Relaxed structures: amorphous Si88Zr12 oxynitride with 74% N

A learned potential made each cell by melting and quenching, and DFT then relaxed it at 0 K.

A cell of the glass, with its volume free (N44O16Si36Zr5), relaxed in r2SCAN+rVV10:
101
Lattice="10.6729 0 0 0 10.6729 0 0 0 10.6729" pbc="T T T"
N 10.473 2.754 0.128
Si 3.769 1.576 0.241
Si 8.218 5.072 0.29
N 2.477 8.79 0.379
N 1.248 4.752 0.71
N 5.308 1.876 0.929
Si 0.837 8.321 1.005
Si 2.826 4.058 1.142
O 8.732 9.653 1.067
Si 5.468 5.916 1.191
O 2.881 0.685 1.271
N 9.329 5.65 1.435
N 3.948 5.255 1.538
N 6.98 5.261 1.558
N 6.009 10.116 1.556
Si 2.541 9.87 1.71
Si 0.508 2.892 1.907
Si 0.281 5.55 1.919
O 5.203 7.367 1.992
N 0.885 9.724 2.112
N 1.032 7.037 2.159
N 2.306 2.901 2.293
Si 5.839 1.091 2.406
Zr 3.064 6.951 2.482
Si 5.199 8.953 2.454
N 10.38 1.6 2.626
Si 8.158 5.972 2.681
O 7.924 7.548 2.816
Zr 7.929 9.598 2.838
N 3.532 9.115 2.88
N 7.451 1.153 3.037
N 0.173 4.241 3.039
Si 0.449 0.202 3.291
N 4.56 1.204 3.57
Si 3.044 2.02 3.598
Si 8.964 1.5 3.7
N 5.88 9.145 3.981
N 1.93 0.671 4.205
N 8.643 5.241 4.181
O 3.264 6.17 4.21
N 9.648 10.574 4.177
Si 9.954 4.142 4.505
Zr 4.108 10.076 4.897
N 9.318 2.6 4.967
O 8.124 8.909 5.067
N 2.814 2.854 5.156
Si 6.597 8.411 5.312
N 6.692 6.72 5.443
O 1.206 7.361 5.379
Si 2.725 6.808 5.608
Si 8.256 6.015 5.652
Si 2.072 1.396 5.834
Si 9.114 10.04 5.758
O 5.112 4.434 6.006
O 9.429 7.021 5.952
N 3.666 8.161 5.958
Si 3.565 3.969 6.18
N 10.623 4.255 6.161
N 3.446 0.623 6.542
Si 0.09 7.731 6.515
N 8.189 0.432 6.595
Si 10.03 2.586 6.587
N 2.594 5.341 6.561
Si 6.08 5.617 6.622
N 5.879 9.34 6.633
N 10.391 9.38 6.689
N 0.65 1.392 6.793
N 7.697 5.031 7.031
Si 1.005 5.124 7.23
Si 4.692 8.226 7.292
Si 6.872 10.61 7.448
N 5.307 6.633 7.676
O 3.668 3.08 7.754
N 0.487 6.675 7.826
Si 0.492 10.542 7.801
Si 4.21 1.174 7.934
N 5.873 1.188 8.073
N 9.272 2.83 8.18
N 1.789 9.711 8.317
Si 8.425 4.306 8.41
N 1.302 4.129 8.622
O 8.716 7.64 8.712
N 4.111 8.343 8.921
Si 2.954 3.971 9.01
O 7.175 9.851 8.953
N 10.135 0.304 9.107
Si 4.574 6.693 9.176
Si 10.081 6.891 9.151
O 3.52 5.459 9.29
N 3.804 0.513 9.529
Si 2.907 9.468 9.45
Si 9.537 1.787 9.634
N 9.599 5.221 9.561
O 7.412 4.264 9.749
Zr 9.02 9.371 9.832
Si 0.335 4.168 10.022
Zr 6.312 0.688 10.174
O 8.091 1.473 10.326
N 3.168 3.095 10.423
O 5.64 6.456 10.352
N 10.537 7.919 10.404

A cell of the glass, with its volume free (N46O15Si37Zr5), relaxed in r2SCAN+rVV10:
103
Lattice="10.6009 0 0 0 10.6009 0 0 0 10.6009" pbc="T T T"
O 4.032 0.262 0.209
N 8.335 3.804 0.327
Si 4.747 9.398 0.431
Si 7.131 2.482 0.548
Si 4.178 3.647 0.484
N 8.279 7.086 0.547
Si 1.904 9.125 0.61
N 2.723 2.57 0.692
N 10.5 5.226 0.717
N 0.461 8.109 0.672
Si 8.767 5.396 1.022
N 9.264 10.162 1.048
Si 1.015 6.514 1.099
Si 9.42 8.415 1.181
O 5.796 6.87 1.282
Zr 0.019 3.1 1.475
O 7.114 1.356 1.705
N 4.15 3.931 2.174
N 4.855 9.139 2.187
Si 8.501 0.548 2.271
N 2.091 9.361 2.345
O 9.355 1.948 2.421
Si 2.91 2.604 2.431
O 8.687 4.938 2.609
O 1.438 6.687 2.638
Si 5.534 7.634 2.733
N 9.676 8.152 2.86
N 3.665 1.209 3.049
Si 0.885 8.242 3.026
Si 3.607 9.993 3.036
N 1.326 2.902 3.076
Si 4.508 4.746 3.631
N 4.718 6.449 3.717
N 8.307 10.367 3.824
N 6.902 7.615 3.919
Si 8.449 8.562 4.081
Zr 8.451 3.815 4.339
O 3.345 3.968 4.496
O 1.124 8.404 4.582
Si 0.798 2.432 4.69
N 5.928 4.493 4.729
N 4.027 10.025 4.701
Si 3.598 1.094 4.769
N 7.192 2.211 4.845
Si 6.059 6.32 4.844
N 9.723 2.175 4.917
Si 8.402 1.012 5.133
N 1.932 1.241 5.164
N 9.098 8.105 5.571
Si 5.94 2.899 5.711
O 2.38 5.931 5.693
Si 0.132 8.458 5.844
Si 2.591 4.375 5.89
N 4.558 1.911 5.964
N 1.053 3.633 5.972
N 8.528 5.031 6
O 3.138 8.144 6.207
Si 4.055 9.419 6.295
O 5.824 6.556 6.517
N 0.34 9.964 6.486
Si 1.574 0.476 6.638
N 8.345 0.421 6.735
Si 2.202 7.034 6.842
N 0.564 7.311 7.014
N 5.53 9.204 7.099
N 3.648 4.177 7.209
N 3.107 10.551 7.216
Zr 9.095 6.771 7.258
N 6.476 3.313 7.409
Si 8.018 4.205 7.389
Si 9.874 0.231 7.481
Si 0.357 3.14 7.487
Si 4.111 1.255 7.577
N 0.539 1.468 7.616
Si 6.01 7.777 7.72
N 9.324 3.363 8.063
Zr 5.307 5.086 8.148
O 7.599 8.046 8.07
O 3.126 6.669 8.156
N 5.548 0.899 8.347
O 7.461 5.391 8.368
Zr 7.237 10.212 8.439
Si 2.902 3.753 8.675
N 1.231 4.071 8.702
N 3.177 2.062 8.817
Si 6.218 2.285 8.883
O 9.985 6.044 8.913
N 9.44 10.192 8.982
N 5.472 6.93 9.23
N 7.666 1.75 9.615
Si 9.048 2.764 9.622
Si 0.632 5.367 9.61
N 3.906 4.744 9.775
Si 3.456 6.787 9.757
Si 10.267 0.234 10.306
Si 2.746 1.156 10.27
N 10.309 1.963 10.396
N 5.65 2.984 10.44
N 1.963 6.134 10.382
N 6.301 9.176 10.352
N 1.437 10.594 10.426
N 3.377 8.35 10.539
Si 6.618 7.507 10.578

A cell of the glass, with its volume free (N44O16Si36Zr5), relaxed in r2SCAN+rVV10:
101
Lattice="10.5494 0 0 0 10.5494 0 0 0 10.5494" pbc="T T T"
Si 0.109 4.471 0.095
Si 8.288 6.143 0.08
N 10.271 2.724 0.2
N 7.232 4.772 0.304
N 7.392 7.627 0.253
O 2.648 9.658 0.289
Si 8.817 1.616 0.411
N 4.705 5.682 0.608
Si 5.845 2.12 0.755
N 9.723 5.649 0.919
Si 3.015 5.886 0.903
O 9.51 0.286 0.979
N 1.649 4.71 0.98
N 0.099 8.402 1.041
O 4.688 1.033 1.164
Si 3.218 0.296 1.267
N 2.016 1.549 1.27
N 7.397 1.683 1.375
Si 6.044 5.095 1.564
Si 9.632 9.49 1.826
Si 1.851 3.154 1.854
Si 6.943 7.847 1.872
N 5.685 3.369 2.006
N 2.64 7.12 2.027
Zr 0.426 6.628 2.225
O 5.336 8.136 2.353
N 7.111 6.226 2.568
N 8.091 9.015 2.571
O 3.333 9.949 2.619
Si 3.67 8.366 2.809
N 3.072 3.609 2.907
O 0.103 9.909 3.049
N 0.654 3.305 3.058
O 4.91 5.349 3.133
Si 4.651 3.75 3.3
Zr 7.055 2.109 3.375
N 8.25 3.751 3.48
O 9.19 1.458 3.765
Si 9.743 3.053 3.84
Si 8.044 5.449 3.852
N 9.685 6.012 3.977
Si 1.933 3.845 4.138
Si 10.142 0.171 4.308
Si 7.772 9.298 4.251
Zr 5.471 6.798 4.472
N 3.81 8.237 4.519
O 6.866 0.176 4.626
N 5.219 2.931 4.689
O 6.976 8.072 4.794
N 1.617 5.36 4.858
O 0.776 0.873 5.072
N 9.155 9.646 5.145
N 2.463 2.763 5.315
Si 10.471 5.252 5.307
N 7.005 5.406 5.25
N 10.305 3.434 5.425
N 4.383 0.465 5.498
Si 3.992 2.092 5.663
Si 3.988 9.324 5.813
Si 0.94 2.261 5.907
N 4.309 5.689 5.873
Si 6 0.191 6.126
Si 2.653 5.671 6.252
Zr 5.765 4.459 6.467
O 9.728 5.65 6.679
N 5.558 9.193 6.763
Si 9.305 9.784 6.834
N 1.714 6.874 7.003
N 6.601 1.435 7.21
N 0.406 9.579 7.164
N 9.39 0.941 7.272
N 3.083 9.208 7.266
N 4.156 2.566 7.379
N 1.3 1.926 7.499
N 2.366 4.644 7.612
Si 1.602 8.447 7.594
O 8.212 8.993 7.677
Si 0.42 0.547 7.978
Si 8.133 1.873 7.96
Si 2.559 3.027 8.023
Si 9.279 5.055 8.123
N 8.084 3.675 8.173
Si 4.502 9.3 8.274
Si 5.236 1.619 8.43
N 5.746 5.331 8.513
Si 1.566 6.034 8.54
Zr 7.022 7.723 8.622
N 8.428 6.255 8.924
N 4.772 0.182 9.045
N 0.219 4.967 9.024
N 4.93 7.844 9.081
N 1.271 7.892 9.177
Si 6.742 4.153 9.342
O 8.208 1.34 9.498
Si 4.648 6.24 9.487
N 0.75 0.214 9.611
O 2.308 2.693 9.611
N 5.793 2.712 9.688
O 2.925 6.038 9.69
Si 1.158 1.71 10.343
Si 1.152 9.098 10.343

A cell of the glass, with its volume free (N44O16Si36Zr5), relaxed in r2SCAN+rVV10:
101
Lattice="10.412 0 0 0 10.412 0 0 0 10.412" pbc="T T T"
Zr 9.55 3.09 0.186
O 5.168 3.222 0.272
N 2.915 9.826 0.304
N 0.115 1.164 0.446
Si 4.089 0.649 0.541
N 7.831 2.125 0.544
Si 1.915 8.442 0.504
N 8.249 5.434 0.648
N 5.817 0.098 0.727
N 5.083 7.715 0.745
Si 2.432 5.252 1.037
N 7.7 8.285 1.237
N 0.765 4.703 1.288
Zr 9.984 6.705 1.262
N 0.441 8.804 1.256
Si 6.034 8.92 1.427
N 2.124 6.966 1.559
N 3.577 1.796 1.7
Zr 6.557 6.267 1.709
Si 4.641 3.141 1.791
Si 0.081 10.386 1.753
N 3.689 4.579 2.089
O 9.643 2.743 2.345
Zr 7.931 1.578 2.588
N 8.945 10.208 2.603
O 5.985 2.933 2.693
Si 0.366 3.852 2.762
N 1.311 0.456 2.979
Si 2.53 1.654 3.058
N 6.236 8.454 3.106
Si 8.093 8.716 3.142
O 8.883 7.117 3.19
Si 2.296 7.439 3.306
O 3.608 8.431 3.443
N 1.781 3.205 3.457
O 9.765 4.85 3.534
O 6.317 5.468 3.492
Si 3.026 4.429 3.717
O 3.8 1.326 4.104
N 6.885 0.988 4.249
N 2.541 5.993 4.204
N 1.089 8.325 4.233
Si 4.975 8.362 4.36
Si 9.206 6.01 4.517
Si 1.155 10.019 4.46
Zr 5.97 2.743 4.806
N 4.136 3.907 4.808
N 8.043 8.864 4.893
Si 6.199 5.757 5.125
N 4.93 6.897 5.303
O 0.095 6.274 5.387
N 5.172 9.717 5.415
Si 6.905 10.124 5.357
N 10.3 0.073 5.549
Si 3.952 0.544 5.549
N 7.889 5.72 5.519
N 2.335 0.057 5.692
Si 3.323 6.223 5.78
Si 0.85 7.606 5.845
Si 9.119 9.406 6.157
N 7.537 2.687 6.312
N 5.947 4.531 6.304
O 1.028 2.293 6.521
Si 4.324 3.851 6.545
N 2.444 7.514 6.487
N 4.53 1.88 6.563
Si 1.072 0.677 6.655
O 9.553 4.097 6.659
Si 7.849 4.361 6.702
N 7.84 10.358 6.819
N 3.067 4.927 6.984
N 10.17 8.297 7.031
Si 7.813 1.524 7.474
Si 10.407 3.069 7.503
O 3.458 9.625 7.928
Si 2.99 8.068 7.995
N 0.715 5.904 8.177
Si 4.926 1.811 8.254
O 4.743 3.516 8.291
O 7.906 4.761 8.345
N 1.03 0.298 8.376
N 9.313 1.971 8.402
Si 1.955 4.907 8.401
O 4.346 7.286 8.403
Si 0.259 7.417 8.511
N 6.501 1.392 8.638
O 1.019 3.494 8.736
Si 2.605 0.015 9.084
N 7.081 7.491 9.12
N 1.766 8.092 9.214
Si 10.002 0.604 9.334
N 3.773 1.274 9.356
Si 7.527 5.791 9.502
Si 5.435 7.223 9.578
Si 4.628 4.381 9.694
N 8.468 10.13 9.657
N 3.013 4.946 9.847
N 9.56 7.455 9.766
N 5.799 5.56 9.914
Si 8.235 8.464 9.967
Si 7.13 0.831 10.124

A cell of the glass, with its volume free (N46O15Si37Zr5), relaxed in r2SCAN+rVV10:
103
Lattice="10.5467 0 0 0 10.5467 0 0 0 10.5467" pbc="T T T"
Si 2.422 7.292 0.104
N 4.01 2.77 0.236
N 8.79 5.981 0.376
N 10.491 0.929 0.529
Zr 0.064 4.997 0.552
N 8.954 8.902 0.698
N 5.583 8.702 1.081
N 7.779 2.714 1.235
Si 9.486 2.193 1.298
Si 8.858 7.314 1.385
Si 5.184 10.385 1.421
Si 9.868 10.132 1.49
Si 3.581 6.059 1.66
N 2.412 7.301 1.844
Si 4.039 3.226 1.865
Zr 1.915 0.647 2.008
N 0.766 9.425 2.004
O 3.651 10.398 1.953
N 10.463 3.356 2.14
N 2.946 4.573 2.142
N 9.114 0.801 2.413
N 5.002 6.324 2.5
N 10.186 6.832 2.511
Si 5.989 7.726 2.461
N 6.035 0.748 2.589
Si 6.733 2.388 2.561
N 7.651 7.145 2.578
N 5.551 3.655 2.651
Si 1.067 7.902 2.724
N 3.123 2.398 3.172
Si 2.688 4.039 3.739
Si 5.291 5.102 3.672
Si 8.87 6.441 3.674
Si 10.316 3.565 3.805
N 5.574 8.696 3.881
N 2.064 0.251 4.04
O 7.452 2.425 4.048
Si 8.977 0.669 4.068
O 9.102 4.796 4.159
Si 5.967 10.433 4.165
O 1.306 8.223 4.346
O 9.959 9.906 4.355
N 1.199 4.206 4.518
Si 3.176 1.381 4.587
N 3.963 4.671 4.729
O 6.211 6.058 4.686
N 7.626 10.308 4.713
N 9.909 2.046 4.77
Si 0.982 9.802 4.761
O 8.811 7.418 4.933
N 4.767 0.848 5.15
Si 5.573 7.556 5.237
Si 8.174 8.83 5.522
Zr 8.215 3.067 5.823
N 2.355 2.198 5.93
N 4.124 7.108 6.049
Si 1.491 3.758 6.177
Si 3.835 5.392 6.335
N 6.687 8.335 6.273
N 0.805 10.518 6.411
O 7.107 4.378 6.635
Si 10.351 1.555 6.668
O 9.249 9.037 6.711
Si 4.663 0.787 6.927
N 10.466 3.372 6.878
N 8.685 1.385 7.09
N 2.375 4.864 7.101
N 3.327 10.235 7.11
O 6.175 0.655 7.343
Si 2.291 1.12 7.301
Si 0.145 9.242 7.391
N 1.114 7.84 7.549
Zr 3.273 8.26 7.546
N 4.798 4.953 7.701
Si 6.438 5.074 7.966
Si 6.698 8.193 7.98
Si 7.567 0.626 8.16
N 0.888 1.648 8.236
N 3.782 1.857 8.165
N 7.176 6.592 8.339
N 9.95 5.296 8.615
Si 0.268 6.806 8.632
N 5.127 8.331 8.577
Si 0.025 3.642 8.664
N 7.634 9.524 8.72
O 9.348 7.569 8.928
N 10.431 9.87 8.989
Zr 3.416 4.338 9.146
N 7.239 4.374 9.302
Si 8.368 5.801 9.286
O 7.408 1.604 9.434
Si 9.037 9.044 9.547
Si 0.736 0.657 9.608
O 1.4 3.975 9.582
Si 3.858 1.357 9.832
O 3.093 8.618 9.938
Si 7.834 3.032 10.095
N 9.574 3.194 10.072
Si 4.791 8.959 10.072
O 2.31 0.706 10.205
N 0.957 6.764 10.151
N 4.956 0.139 10.275
N 3.597 6.005 10.476
